Relaxed structures from a DFT study of gaseous CF3OO; name: trifluoromethylperoxyl radical

They can include metastable forms and fragments. An ion may have rearranged or come apart. Learned potentials proposed many of the starting structures.

The neutral form of the molecule with SMILES FC(F)(F)O[O] (1 C, 3 F and 2 O atoms, doublet), relaxed in ωB97X-D3(BJ):
6
pbc="F F F"
F -0.542 1.069 -0.734
C -0.388 -0.014 0.005
F -1.312 -0.063 0.946
F -0.456 -1.088 -0.761
O 0.852 0.026 0.698
O 1.846 0.07 -0.154

The cation of the molecule with SMILES FC(F)(F)O[O] (1 C, 3 F and 2 O atoms, charge +1, triplet), relaxed in ωB97X-D3(BJ):
6
pbc="F F F"
F -0.773 1.049 -0.827
C -0.918 -0.037 -0.251
F -1.381 -0.071 0.895
F -0.701 -1.091 -0.862
O 1.334 0.021 0.742
O 2.439 0.13 0.303

The anion of the molecule with SMILES FC(F)(F)O[O] (1 C, 3 F and 2 O atoms, charge -1, singlet), relaxed in ωB97X-D3(BJ):
6
pbc="F F F"
F -0.452 1.197 -0.609
C -0.309 0.026 0.078
F -1.293 0.046 1.034
F -0.687 -0.944 -0.805
O 0.837 -0.153 0.664
O 1.904 -0.172 -0.361
